Relaxed structures from a DFT study of these cases:
- a single Ir adatom on bare monoclinic HfO2(-111)
- a 2-atom Ir cluster on bare monoclinic HfO2(-111)
- a 3-atom Ir cluster on bare monoclinic HfO2(-111)
- a 4-atom Ir cluster on bare monoclinic HfO2(-111)
- a 5-atom Ir cluster on bare monoclinic HfO2(-111)
- a 6-atom Ir cluster on bare monoclinic HfO2(-111)

They can include metastable forms and reference structures, such as a clean host or a free molecule. Learned potentials proposed many of the starting structures, and made any amorphous part.

A slab (Hf36Ir6O72, net moment 2 μB), relaxed in r2SCAN+rVV10 with the first 36 atoms held:
114
Lattice="11.8704 0 0 -4.9449 11.0328 0 0 0 27.3" pbc="T T F"
O 7.924 3.174 2
O 2.319 6.852 2
O -3.286 10.529 2
O 10.59 0.416 2.448
O 4.985 4.093 2.448
O -0.62 7.771 2.448
O 4.385 0.5 2.553
O -1.22 4.177 2.553
O 5.045 7.855 2.553
O 8.164 0.628 2.949
Hf 9.442 2.306 2.904
O 2.559 4.306 2.949
Hf 3.837 5.984 2.904
O -3.046 7.983 2.949
Hf -1.768 9.662 2.904
O 1.771 1.988 3.136
O 8.036 5.665 3.136
O 2.431 9.343 3.136
Hf 3.79 2.556 3.16
Hf -1.815 6.234 3.16
Hf 4.451 9.911 3.16
Hf 6.25 0.095 3.445
Hf 0.579 0.316 3.425
Hf 0.645 3.772 3.445
Hf 6.844 3.994 3.425
Hf 6.91 7.45 3.445
Hf 1.239 7.671 3.425
O 5.826 2.098 3.943
O 0.221 5.776 3.943
O 6.486 9.454 3.943
O -0.571 2.208 4.154
O 5.695 5.886 4.154
O 0.09 9.564 4.154
O 8.513 3.06 4.492
O 2.908 6.738 4.492
O -2.697 10.416 4.492
O 3.728 2.899 5.139
O -1.874 6.563 5.125
O 4.395 10.234 5.131
O 6.63 0.186 5.5
O 1.037 3.834 5.515
O 7.3 7.537 5.497
O 0.232 0.259 5.723
O 6.497 3.95 5.739
O 0.882 7.624 5.73
Hf 5.457 2.042 6.049
Hf 6.146 9.37 6.033
Hf -0.101 5.7 6.064
O 4.207 0.422 6.184
O -1.373 4.091 6.247
O 4.877 7.791 6.226
Hf -0.285 2.235 6.271
Hf 5.985 5.937 6.302
Hf 0.371 9.6 6.275
O 9.622 1.674 6.521
Hf 8.534 3.525 6.469
O 4.066 5.356 6.541
Hf 2.919 7.188 6.491
Hf -2.671 10.873 6.466
O -1.566 9.036 6.583
Hf 8.369 0.097 6.719
Hf -2.822 7.425 6.746
Hf 2.792 3.79 6.795
O 2.413 9.201 7.027
O 1.761 1.813 7.057
O 8.053 5.5 7.056
O 7.211 1.935 7.281
O 1.669 5.606 7.255
O -3.988 9.271 7.297
O -1.144 6.565 7.597
O 5.202 10.286 7.633
O 4.492 2.846 7.68
O -0.338 2.477 8.325
O 6.111 6.452 8.303
O 0.425 10.148 8.304
O 8.821 3.564 8.603
O 3.225 7.353 8.613
O -2.384 10.922 8.597
O 8.02 0.011 8.796
O 2.332 3.615 8.851
O -3.138 7.345 8.884
Hf 1.474 1.7 9.212
O 0.808 7.503 9.221
Hf 2.12 9.095 9.213
Hf 7.567 1.976 9.337
Hf 7.718 5.415 9.266
Hf -3.609 9.333 9.35
O -0.021 5.032 9.373
O 4.062 5.24 9.533
Hf 1.988 5.687 9.472
O 6.508 3.787 9.635
Hf -1.102 6.863 9.627
Hf 5.159 10.63 9.592
O 0.268 0.11 9.746
Hf 4.456 3.256 9.718
Hf -1.285 3.479 9.783
Hf 4.953 7.215 9.838
O 6.363 8.816 9.841
O 5.72 1.424 9.946
Hf -0.596 10.839 9.852
O 9.449 1.61 10.226
O -1.718 9.022 10.234
O 3.952 9.148 10.234
O 3.235 1.589 10.309
O -2.345 5.291 10.324
O 0.324 2.623 10.875
O 6.726 6.255 10.896
O 0.993 9.909 10.892
Ir 1.336 4.04 11.691
Ir 1.376 8.395 12.039
Ir 5.336 5.817 12.146
Ir 3.07 6.687 12.08
Ir 0.582 6.208 12.184
Ir 3.588 4.247 12.426

A slab (Hf36Ir6O72), relaxed in r2SCAN+rVV10 with the first 36 atoms held:
114
Lattice="11.8704 0 0 -4.9449 11.0328 0 0 0 27.3" pbc="T T F"
O 7.924 3.174 2
O 2.319 6.852 2
O -3.286 10.529 2
O 10.59 0.416 2.448
O 4.985 4.093 2.448
O -0.62 7.771 2.448
O 4.385 0.5 2.553
O -1.22 4.177 2.553
O 5.045 7.855 2.553
O 8.164 0.628 2.949
Hf 9.442 2.306 2.904
O 2.559 4.306 2.949
Hf 3.837 5.984 2.904
O -3.046 7.983 2.949
Hf -1.768 9.662 2.904
O 1.771 1.988 3.136
O 8.036 5.665 3.136
O 2.431 9.343 3.136
Hf 3.79 2.556 3.16
Hf -1.815 6.234 3.16
Hf 4.451 9.911 3.16
Hf 6.25 0.095 3.445
Hf 0.579 0.316 3.425
Hf 0.645 3.772 3.445
Hf 6.844 3.994 3.425
Hf 6.91 7.45 3.445
Hf 1.239 7.671 3.425
O 5.826 2.098 3.943
O 0.221 5.776 3.943
O 6.486 9.454 3.943
O -0.571 2.208 4.154
O 5.695 5.886 4.154
O 0.09 9.564 4.154
O 8.513 3.06 4.492
O 2.908 6.738 4.492
O -2.697 10.416 4.492
O 3.732 2.896 5.133
O -1.874 6.573 5.136
O 4.399 10.241 5.131
O 6.632 0.19 5.499
O 1.033 3.835 5.51
O 7.312 7.535 5.503
O 0.229 0.256 5.727
O 6.5 3.953 5.743
O 0.879 7.63 5.724
Hf 6.155 9.37 6.034
Hf 5.462 2.039 6.053
Hf -0.118 5.703 6.058
O 4.204 0.42 6.178
O -1.382 4.094 6.221
O 4.879 7.795 6.195
Hf -0.283 2.239 6.269
Hf 5.988 5.941 6.306
Hf 0.367 9.604 6.275
O 9.626 1.674 6.537
Hf 8.534 3.527 6.478
O 4.063 5.365 6.543
Hf 2.927 7.211 6.463
Hf -2.673 10.876 6.477
O -1.563 9.026 6.603
Hf 8.372 0.096 6.72
Hf 2.803 3.773 6.772
Hf -2.814 7.413 6.777
O 2.407 9.212 7.02
O 1.75 1.815 7.054
O 8.048 5.5 7.079
O 1.661 5.614 7.216
O 7.212 1.93 7.284
O -3.987 9.267 7.307
O -1.137 6.517 7.65
O 5.195 10.265 7.64
O 4.491 2.838 7.67
O -0.339 2.557 8.312
O 6.127 6.499 8.3
O 0.429 10.16 8.302
O 8.815 3.567 8.614
O 3.247 7.388 8.58
O -2.382 10.927 8.603
O 8.029 0.014 8.806
O 2.348 3.631 8.823
O -3.137 7.357 8.918
Hf 1.455 1.742 9.248
O 0.809 7.51 9.242
Hf 2.115 9.106 9.218
Hf 7.565 1.983 9.335
Hf 7.702 5.424 9.296
Hf 2.056 5.729 9.32
Hf -3.61 9.352 9.353
O 4.088 5.259 9.478
O 6.504 3.788 9.627
O 0.03 5.053 9.586
Hf 5.152 10.617 9.599
O 0.249 0.129 9.715
Hf 4.45 3.265 9.737
Hf -1.11 6.902 9.706
Hf -1.288 3.451 9.824
Hf 4.962 7.215 9.844
Hf -0.599 10.855 9.846
O 5.717 1.433 9.942
O 6.369 8.826 9.87
O 9.459 1.616 10.239
O -1.714 9.035 10.244
O 3.232 1.594 10.313
O -2.361 5.298 10.335
O 3.944 9.133 10.26
O 0.393 2.689 10.821
O 6.604 6.217 10.918
O 1.015 9.932 10.878
Ir 1.242 4.428 11.464
Ir 2.753 6.406 12.035
Ir 5.134 5.769 12.112
Ir 1.375 8.472 12.079
Ir 3.495 4.03 12.394
Ir 0.287 6.441 12.425

A slab (Hf36Ir6O72, net moment 4 μB), relaxed in r2SCAN+rVV10 with the first 36 atoms held:
114
Lattice="11.8704 0 0 -4.9449 11.0328 0 0 0 27.3" pbc="T T F"
O 7.924 3.174 2
O 2.319 6.852 2
O -3.286 10.529 2
O 10.59 0.416 2.448
O 4.985 4.093 2.448
O -0.62 7.771 2.448
O 4.385 0.5 2.553
O -1.22 4.177 2.553
O 5.045 7.855 2.553
O 8.164 0.628 2.949
Hf 9.442 2.306 2.904
O 2.559 4.306 2.949
Hf 3.837 5.984 2.904
O -3.046 7.983 2.949
Hf -1.768 9.662 2.904
O 1.771 1.988 3.136
O 8.036 5.665 3.136
O 2.431 9.343 3.136
Hf 3.79 2.556 3.16
Hf -1.815 6.234 3.16
Hf 4.451 9.911 3.16
Hf 6.25 0.095 3.445
Hf 0.579 0.316 3.425
Hf 0.645 3.772 3.445
Hf 6.844 3.994 3.425
Hf 6.91 7.45 3.445
Hf 1.239 7.671 3.425
O 5.826 2.098 3.943
O 0.221 5.776 3.943
O 6.486 9.454 3.943
O -0.571 2.208 4.154
O 5.695 5.886 4.154
O 0.09 9.564 4.154
O 8.513 3.06 4.492
O 2.908 6.738 4.492
O -2.697 10.416 4.492
O 3.729 2.884 5.141
O -1.856 6.574 5.131
O 4.383 10.26 5.105
O 6.627 0.189 5.491
O 1.038 3.86 5.507
O 7.293 7.503 5.498
O 0.228 0.285 5.72
O 6.496 3.944 5.73
O 0.895 7.612 5.741
Hf 5.476 2.023 6.033
Hf -0.109 5.704 6.029
Hf 6.144 9.391 6.049
O 4.23 0.43 6.235
O -1.392 4.112 6.18
O 4.887 7.77 6.221
Hf -0.287 2.237 6.283
Hf 5.976 5.917 6.281
Hf 0.39 9.599 6.297
Hf 8.542 3.539 6.462
Hf 2.942 7.219 6.498
Hf -2.667 10.886 6.503
O 9.638 1.703 6.603
O 4.023 5.349 6.561
O -1.529 9.023 6.581
Hf 8.372 0.074 6.726
Hf -2.827 7.463 6.734
Hf 2.769 3.755 6.756
O 8.037 5.518 7.045
O 2.428 9.192 7.04
O 1.765 1.836 7.068
O -3.924 9.285 7.157
O 7.208 1.927 7.283
O 1.631 5.605 7.308
O 5.083 10.258 7.538
O -1.081 6.531 7.648
O 4.525 2.912 7.664
O -0.222 2.817 8.29
O 5.968 6.212 8.334
O 0.428 10.03 8.329
O 8.781 3.609 8.595
O 3.272 7.285 8.662
O -2.344 10.961 8.66
O -3.2 7.361 8.813
O 8.029 0.001 8.866
O 2.425 3.648 8.863
O 0.12 0.163 9.065
Hf 7.719 5.425 9.236
O 6.221 8.754 9.221
Hf 1.413 1.721 9.303
Hf 7.55 2.012 9.315
Hf -3.722 9.381 9.329
Hf 2.026 5.674 9.351
Hf 2.065 9.151 9.37
Hf 4.471 3.27 9.638
Hf -1.093 6.856 9.608
O 0.928 7.433 9.648
Hf 5.126 10.668 9.582
O 6.492 3.807 9.712
O 5.637 1.485 9.821
Hf -1.272 3.52 9.807
O 0.138 5.097 9.912
Hf 5.066 7.215 9.853
O -1.455 8.833 10.047
Hf -0.527 10.806 9.964
O 9.422 1.71 10.169
O 3.884 5.274 10.234
O -2.34 5.329 10.29
O 3.226 1.815 10.517
O 3.977 9.043 10.482
O 1.048 9.976 10.814
O 0.127 2.483 10.86
O 6.646 6.254 10.868
Ir -2.747 9.138 11.682
Ir 2.216 0.553 11.846
Ir -0.317 0.819 11.936
Ir 7.184 7.755 12.029
Ir 5.557 9.612 12.008
Ir -4.287 10.04 13.343

A slab (Hf36Ir6O72, net moment 2 μB), relaxed in r2SCAN+rVV10 with the first 36 atoms held:
114
Lattice="11.8704 0 0 -4.9449 11.0328 0 0 0 27.3" pbc="T T F"
O 7.924 3.174 2
O 2.319 6.852 2
O -3.286 10.529 2
O 10.59 0.416 2.448
O 4.985 4.093 2.448
O -0.62 7.771 2.448
O 4.385 0.5 2.553
O -1.22 4.177 2.553
O 5.045 7.855 2.553
O 8.164 0.628 2.949
Hf 9.442 2.306 2.904
O 2.559 4.306 2.949
Hf 3.837 5.984 2.904
O -3.046 7.983 2.949
Hf -1.768 9.662 2.904
O 1.771 1.988 3.136
O 8.036 5.665 3.136
O 2.431 9.343 3.136
Hf 3.79 2.556 3.16
Hf -1.815 6.234 3.16
Hf 4.451 9.911 3.16
Hf 6.25 0.095 3.445
Hf 0.579 0.316 3.425
Hf 0.645 3.772 3.445
Hf 6.844 3.994 3.425
Hf 6.91 7.45 3.445
Hf 1.239 7.671 3.425
O 5.826 2.098 3.943
O 0.221 5.776 3.943
O 6.486 9.454 3.943
O -0.571 2.208 4.154
O 5.695 5.886 4.154
O 0.09 9.564 4.154
O 8.513 3.06 4.492
O 2.908 6.738 4.492
O -2.697 10.416 4.492
O 3.737 2.904 5.132
O -1.864 6.584 5.135
O 4.405 10.277 5.113
O 6.636 0.188 5.495
O 1.034 3.86 5.499
O 7.303 7.521 5.5
O 0.23 0.28 5.725
O 6.497 3.954 5.727
O 0.887 7.614 5.744
Hf 5.479 2.024 6.031
Hf -0.121 5.706 6.033
Hf 6.154 9.39 6.045
O 4.213 0.437 6.187
O -1.396 4.108 6.173
O 4.881 7.774 6.178
Hf -0.283 2.241 6.29
Hf 5.974 5.933 6.276
Hf 0.384 9.607 6.289
Hf 8.539 3.542 6.466
Hf 2.939 7.214 6.487
Hf -2.675 10.895 6.502
O 9.652 1.688 6.624
O 4.041 5.346 6.58
O -1.546 9.039 6.597
Hf 8.38 0.07 6.73
Hf 2.767 3.758 6.742
Hf -2.828 7.471 6.753
O 2.443 9.186 7.023
O 1.767 1.85 7.056
O 8.019 5.525 7.056
O -3.955 9.286 7.224
O 7.218 1.944 7.267
O 1.617 5.593 7.289
O 5.092 10.174 7.597
O 4.518 2.889 7.653
O -1.097 6.521 7.662
O -0.197 2.854 8.291
O 5.995 6.395 8.326
O 0.459 10.109 8.268
O 8.819 3.614 8.59
O 3.263 7.219 8.605
O -2.309 11.025 8.661
O 8.037 0.045 8.835
O 2.442 3.679 8.847
O -3.184 7.388 8.838
O 0.135 0.205 9.029
Hf 7.735 5.467 9.237
Hf 1.426 1.748 9.303
Hf 7.588 2.033 9.302
Hf 2.01 5.673 9.335
Hf 2.08 9.137 9.304
Hf -3.558 9.453 9.37
Hf 4.49 3.301 9.618
O 6.496 3.86 9.605
Hf -1.095 6.863 9.638
O 0.923 7.439 9.608
O 6.309 8.841 9.646
Hf 5.114 10.663 9.598
Hf -1.26 3.513 9.819
O 5.695 1.549 9.868
O 0.132 5.11 9.931
Hf 5.004 7.192 9.872
O -1.435 8.888 9.927
Hf -0.443 10.871 9.951
O 9.45 1.694 10.186
O 3.894 5.319 10.248
O 3.924 9.025 10.247
O -2.347 5.315 10.303
O 3.262 1.888 10.478
O 1.096 9.979 10.765
O 0.17 2.505 10.861
O 6.649 6.242 10.858
Ir 6.796 9.54 11.635
Ir -2.422 9.043 11.777
Ir 2.696 0.491 11.956
Ir 0.219 0.855 11.995
Ir 7.703 7.375 12.091
Ir -3.681 10.227 13.572

A slab (Hf36Ir6O72, net moment 2 μB), relaxed in r2SCAN+rVV10 with the first 36 atoms held:
114
Lattice="11.8704 0 0 -4.9449 11.0328 0 0 0 27.3" pbc="T T F"
O 7.924 3.174 2
O 2.319 6.852 2
O -3.286 10.529 2
O 10.59 0.416 2.448
O 4.985 4.093 2.448
O -0.62 7.771 2.448
O 4.385 0.5 2.553
O -1.22 4.177 2.553
O 5.045 7.855 2.553
O 8.164 0.628 2.949
Hf 9.442 2.306 2.904
O 2.559 4.306 2.949
Hf 3.837 5.984 2.904
O -3.046 7.983 2.949
Hf -1.768 9.662 2.904
O 1.771 1.988 3.136
O 8.036 5.665 3.136
O 2.431 9.343 3.136
Hf 3.79 2.556 3.16
Hf -1.815 6.234 3.16
Hf 4.451 9.911 3.16
Hf 6.25 0.095 3.445
Hf 0.579 0.316 3.425
Hf 0.645 3.772 3.445
Hf 6.844 3.994 3.425
Hf 6.91 7.45 3.445
Hf 1.239 7.671 3.425
O 5.826 2.098 3.943
O 0.221 5.776 3.943
O 6.486 9.454 3.943
O -0.571 2.208 4.154
O 5.695 5.886 4.154
O 0.09 9.564 4.154
O 8.513 3.06 4.492
O 2.908 6.738 4.492
O -2.697 10.416 4.492
O 3.732 2.88 5.136
O -1.854 6.578 5.129
O 4.364 10.26 5.102
O 6.633 0.19 5.499
O 1.035 3.854 5.507
O 7.295 7.487 5.491
O 0.226 0.285 5.722
O 6.502 3.942 5.737
O 0.908 7.636 5.745
Hf 5.491 2.022 6.038
Hf -0.109 5.709 6.03
Hf 6.151 9.377 6.018
O 4.222 0.434 6.23
O -1.383 4.114 6.198
O 4.888 7.765 6.217
Hf -0.288 2.242 6.297
Hf 5.972 5.908 6.283
Hf 0.386 9.616 6.306
Hf 8.547 3.522 6.481
O 4.013 5.351 6.54
Hf 2.941 7.233 6.505
Hf -2.678 10.875 6.498
O 9.643 1.693 6.575
O -1.531 9.021 6.575
Hf 8.369 0.099 6.748
Hf 2.768 3.763 6.736
Hf -2.826 7.461 6.719
O 1.757 1.827 7.08
O 8.064 5.511 7.059
O 2.411 9.228 7.113
O -3.941 9.268 7.15
O 7.212 1.933 7.316
O 1.614 5.611 7.292
O 5.081 10.229 7.487
O 4.519 2.911 7.64
O -1.063 6.561 7.652
O -0.278 2.761 8.342
O 5.968 6.159 8.328
O 0.379 10.08 8.348
O 8.872 3.565 8.617
O 3.264 7.221 8.62
O -2.359 10.869 8.639
O 2.411 3.687 8.832
O -3.148 7.377 8.815
O 8.174 0.095 8.961
O 0.117 0.088 9.13
Hf 7.753 5.407 9.23
O 6.226 8.645 9.209
Hf 1.425 1.692 9.287
Hf 2.023 5.683 9.332
Hf 7.545 2.069 9.431
Hf 2.009 9.187 9.403
Hf -3.684 9.337 9.355
Hf 5.185 10.37 9.509
Hf 4.449 3.253 9.598
Hf -1.108 6.923 9.608
O 0.908 7.478 9.638
O 6.486 3.838 9.663
O 5.668 1.507 9.86
Hf -1.2 3.567 9.913
O 0.125 5.157 9.931
Hf 5.041 7.079 9.887
Hf -0.601 10.865 9.964
O 3.268 1.736 10.275
O 3.869 5.267 10.262
O -2.307 5.399 10.293
O -1.612 8.903 10.306
O 3.876 8.875 10.442
O 0.346 2.51 10.846
O 6.75 6.286 10.82
O 0.996 10.021 10.825
O 9.04 2.364 10.859
Ir 10.017 0.851 11.695
Ir -2.967 9.709 11.787
Ir 6.976 7.922 11.938
Ir 0.516 0.743 12.027
Ir 5.188 9.528 12.123
Ir 7.197 9.861 13.537

A slab (Hf36Ir6O72, net moment 2 μB), relaxed in PBEsol with the first 36 atoms held:
114
Lattice="11.8704 0 0 -4.9449 11.0328 0 0 0 27.3" pbc="T T F"
O 7.924 3.174 2
O 2.319 6.852 2
O -3.286 10.529 2
O 10.59 0.416 2.448
O 4.985 4.093 2.448
O -0.62 7.771 2.448
O 4.385 0.5 2.553
O -1.22 4.177 2.553
O 5.045 7.855 2.553
O 8.164 0.628 2.949
Hf 9.442 2.306 2.904
O 2.559 4.306 2.949
Hf 3.837 5.984 2.904
O -3.046 7.983 2.949
Hf -1.768 9.662 2.904
O 1.771 1.988 3.136
O 8.036 5.665 3.136
O 2.431 9.343 3.136
Hf 3.79 2.556 3.16
Hf -1.815 6.234 3.16
Hf 4.451 9.911 3.16
Hf 6.25 0.095 3.445
Hf 0.579 0.316 3.425
Hf 0.645 3.772 3.445
Hf 6.844 3.994 3.425
Hf 6.91 7.45 3.445
Hf 1.239 7.671 3.425
O 5.826 2.098 3.943
O 0.221 5.776 3.943
O 6.486 9.454 3.943
O -0.571 2.208 4.154
O 5.695 5.886 4.154
O 0.09 9.564 4.154
O 8.513 3.06 4.492
O 2.908 6.738 4.492
O -2.697 10.416 4.492
O 3.725 2.896 5.139
O -1.876 6.561 5.125
O 4.393 10.231 5.13
O 6.627 0.188 5.499
O 1.034 3.833 5.513
O 7.298 7.537 5.496
O 0.233 0.258 5.719
O 6.499 3.949 5.735
O 0.882 7.623 5.724
Hf 5.452 2.039 6.044
Hf 6.142 9.365 6.026
Hf -0.103 5.694 6.056
O 4.205 0.419 6.187
O -1.377 4.088 6.243
O 4.875 7.788 6.228
Hf -0.283 2.237 6.269
Hf 5.987 5.94 6.302
Hf 0.373 9.602 6.274
O 9.622 1.674 6.524
Hf 8.529 3.52 6.467
O 4.065 5.359 6.535
Hf 2.911 7.184 6.49
Hf -2.676 10.869 6.465
O -1.567 9.036 6.583
Hf 8.368 0.097 6.722
Hf -2.821 7.426 6.749
Hf 2.794 3.795 6.798
O 2.407 9.201 7.025
O 1.755 1.811 7.059
O 8.049 5.497 7.058
O 1.667 5.603 7.248
O 7.212 1.931 7.278
O -3.988 9.27 7.295
O -1.147 6.559 7.592
O 5.2 10.285 7.626
O 4.491 2.849 7.673
O -0.337 2.486 8.326
O 6.111 6.445 8.309
O 0.422 10.145 8.307
O 8.816 3.565 8.605
O 3.223 7.354 8.607
O -2.386 10.926 8.598
O 8.016 0.004 8.796
O 2.331 3.613 8.849
O -3.142 7.342 8.884
Hf 1.475 1.698 9.205
O 0.801 7.501 9.201
Hf 2.114 9.085 9.212
Hf 7.566 1.972 9.331
Hf 7.718 5.405 9.256
Hf -3.611 9.335 9.344
O -0.027 5.027 9.366
O 4.058 5.242 9.516
Hf 1.982 5.69 9.473
O 6.506 3.781 9.632
Hf -1.106 6.86 9.622
Hf 5.157 10.625 9.582
O 0.263 0.11 9.738
Hf 4.452 3.257 9.714
Hf -1.291 3.478 9.783
Hf 4.942 7.213 9.835
O 6.362 8.815 9.844
Hf -0.601 10.838 9.849
O 5.719 1.42 9.948
O 9.447 1.605 10.214
O -1.723 9.024 10.226
O 3.952 9.141 10.228
O 3.237 1.59 10.304
O -2.348 5.291 10.317
O 0.312 2.61 10.891
O 6.724 6.235 10.914
O 0.982 9.909 10.908
Ir 1.317 4.043 11.659
Ir 3.069 6.665 12.036
Ir 1.402 8.393 12.011
Ir 5.325 5.783 12.119
Ir 0.58 6.214 12.13
Ir 3.569 4.227 12.397

A slab (Hf36Ir6O72, net moment 2 μB), relaxed in rev-vdW-DF2 with the first 36 atoms held:
114
Lattice="11.8704 0 0 -4.9449 11.0328 0 0 0 27.3" pbc="T T F"
O 7.924 3.174 2
O 2.319 6.852 2
O -3.286 10.529 2
O 10.59 0.416 2.448
O 4.985 4.093 2.448
O -0.62 7.771 2.448
O 4.385 0.5 2.553
O -1.22 4.177 2.553
O 5.045 7.855 2.553
O 8.164 0.628 2.949
Hf 9.442 2.306 2.904
O 2.559 4.306 2.949
Hf 3.837 5.984 2.904
O -3.046 7.983 2.949
Hf -1.768 9.662 2.904
O 1.771 1.988 3.136
O 8.036 5.665 3.136
O 2.431 9.343 3.136
Hf 3.79 2.556 3.16
Hf -1.815 6.234 3.16
Hf 4.451 9.911 3.16
Hf 6.25 0.095 3.445
Hf 0.579 0.316 3.425
Hf 0.645 3.772 3.445
Hf 6.844 3.994 3.425
Hf 6.91 7.45 3.445
Hf 1.239 7.671 3.425
O 5.826 2.098 3.943
O 0.221 5.776 3.943
O 6.486 9.454 3.943
O -0.571 2.208 4.154
O 5.695 5.886 4.154
O 0.09 9.564 4.154
O 8.513 3.06 4.492
O 2.908 6.738 4.492
O -2.697 10.416 4.492
O -1.879 6.562 5.14
O 4.389 10.232 5.145
O 3.722 2.9 5.154
O 6.632 0.188 5.513
O 1.04 3.834 5.528
O 7.303 7.539 5.51
O 0.23 0.255 5.739
O 0.88 7.621 5.746
O 6.495 3.947 5.756
Hf 6.143 9.367 6.049
Hf 5.452 2.042 6.066
Hf -0.103 5.697 6.079
O 4.202 0.419 6.203
O 4.872 7.787 6.247
Hf -0.283 2.237 6.293
O -1.379 4.088 6.265
Hf 5.988 5.939 6.326
Hf 0.373 9.603 6.296
O 9.62 1.668 6.538
Hf 8.527 3.514 6.487
Hf 2.911 7.178 6.514
Hf -2.679 10.864 6.485
O 4.064 5.351 6.566
O -1.568 9.031 6.603
Hf 8.367 0.089 6.75
Hf 2.789 3.784 6.83
Hf -2.822 7.418 6.777
O 1.756 1.809 7.089
O 8.049 5.494 7.087
O 2.407 9.197 7.059
O 7.205 1.926 7.317
O 1.66 5.599 7.292
O -3.996 9.263 7.335
O -1.14 6.556 7.634
O 4.492 2.836 7.717
O 5.204 10.276 7.671
O 6.103 6.442 8.344
O 0.413 10.138 8.346
O -0.35 2.467 8.365
O 8.82 3.559 8.637
O 3.227 7.351 8.65
O -2.385 10.918 8.632
O 8.017 0.001 8.839
O 2.33 3.607 8.901
O -3.141 7.334 8.929
Hf 1.469 1.691 9.256
Hf 7.714 5.402 9.306
O 0.8 7.499 9.279
Hf 2.114 9.085 9.262
Hf 7.562 1.968 9.385
O -0.028 5.019 9.423
Hf -3.613 9.327 9.399
Hf 1.98 5.681 9.539
O 4.062 5.234 9.593
Hf 5.153 10.621 9.643
O 6.501 3.78 9.689
Hf -1.111 6.85 9.684
O 0.264 0.104 9.809
Hf 4.446 3.243 9.774
Hf -1.293 3.465 9.845
Hf 4.945 7.204 9.902
O 6.36 8.806 9.902
Hf -0.605 10.828 9.911
O 5.716 1.412 10.007
O 9.437 1.602 10.294
O -1.73 9.014 10.302
O 3.944 9.14 10.306
O 3.223 1.575 10.379
O -2.356 5.276 10.392
O 0.315 2.605 10.947
O 6.731 6.246 10.965
O 0.99 9.908 10.965
Ir 1.323 4.034 11.761
Ir 3.069 6.66 12.123
Ir 1.406 8.406 12.118
Ir 5.353 5.791 12.223
Ir 0.559 6.214 12.241
Ir 3.595 4.211 12.503

A slab (Hf36Ir6O72, net moment 4 μB), relaxed in PBEsol with the first 36 atoms held:
114
Lattice="11.8704 0 0 -4.9449 11.0328 0 0 0 27.3" pbc="T T F"
O 7.924 3.174 2
O 2.319 6.852 2
O -3.286 10.529 2
O 10.59 0.416 2.448
O 4.985 4.093 2.448
O -0.62 7.771 2.448
O 4.385 0.5 2.553
O -1.22 4.177 2.553
O 5.045 7.855 2.553
O 8.164 0.628 2.949
Hf 9.442 2.306 2.904
O 2.559 4.306 2.949
Hf 3.837 5.984 2.904
O -3.046 7.983 2.949
Hf -1.768 9.662 2.904
O 1.771 1.988 3.136
O 8.036 5.665 3.136
O 2.431 9.343 3.136
Hf 3.79 2.556 3.16
Hf -1.815 6.234 3.16
Hf 4.451 9.911 3.16
Hf 6.25 0.095 3.445
Hf 0.579 0.316 3.425
Hf 0.645 3.772 3.445
Hf 6.844 3.994 3.425
Hf 6.91 7.45 3.445
Hf 1.239 7.671 3.425
O 5.826 2.098 3.943
O 0.221 5.776 3.943
O 6.486 9.454 3.943
O -0.571 2.208 4.154
O 5.695 5.886 4.154
O 0.09 9.564 4.154
O 8.513 3.06 4.492
O 2.908 6.738 4.492
O -2.697 10.416 4.492
O 3.728 2.883 5.141
O -1.857 6.569 5.13
O 4.377 10.258 5.1
O 6.619 0.191 5.488
O 1.036 3.858 5.506
O 7.292 7.5 5.496
O 0.23 0.283 5.714
O 6.499 3.946 5.727
O 0.898 7.61 5.737
Hf 5.471 2.019 6.026
Hf -0.11 5.699 6.023
Hf 6.139 9.387 6.041
O 4.226 0.427 6.241
O -1.393 4.11 6.182
O 4.883 7.767 6.213
Hf -0.283 2.236 6.281
Hf 5.98 5.92 6.281
Hf 0.391 9.6 6.293
Hf 8.539 3.539 6.461
Hf 2.939 7.216 6.497
Hf -2.675 10.878 6.51
O 9.637 1.708 6.6
O 4.026 5.348 6.568
O -1.528 9.022 6.571
Hf 8.368 0.083 6.717
Hf -2.823 7.467 6.735
Hf 2.769 3.753 6.76
O 2.422 9.194 7.04
O 1.766 1.831 7.069
O 8.04 5.519 7.051
O -3.928 9.275 7.151
O 7.207 1.931 7.279
O 1.635 5.599 7.305
O 5.072 10.267 7.513
O -1.076 6.538 7.639
O 4.522 2.908 7.658
O -0.223 2.817 8.29
O 5.98 6.224 8.334
O 0.417 10.018 8.331
O 8.781 3.607 8.599
O 3.277 7.285 8.662
O -2.353 10.924 8.667
O -3.181 7.381 8.816
O 8.024 0.007 8.855
O 2.42 3.636 8.867
O 0.104 0.16 8.995
Hf 7.723 5.422 9.228
O 6.174 8.758 9.159
Hf 1.399 1.705 9.3
Hf 7.546 2.015 9.311
Hf 2.037 5.672 9.342
Hf -3.785 9.373 9.332
Hf 2.064 9.148 9.358
Hf 4.468 3.262 9.63
Hf -1.081 6.851 9.602
O 0.94 7.425 9.638
Hf 5.111 10.681 9.556
O 6.487 3.809 9.698
O 5.639 1.486 9.824
Hf -1.27 3.528 9.802
O 0.144 5.097 9.915
Hf 5.067 7.212 9.86
Hf -0.525 10.794 9.968
O -1.374 8.804 10.147
O 9.421 1.713 10.178
O 3.892 5.266 10.22
O -2.333 5.335 10.279
O 3.238 1.799 10.519
O 3.965 9.044 10.483
O 1.071 9.988 10.804
O 0.114 2.486 10.868
O 6.661 6.241 10.869
Ir -2.721 9.206 11.662
Ir 2.15 0.61 11.8
Ir 11.483 0.789 11.835
Ir 7.2 7.795 11.929
Ir 5.504 9.583 11.946
Ir -4.335 10.047 13.266
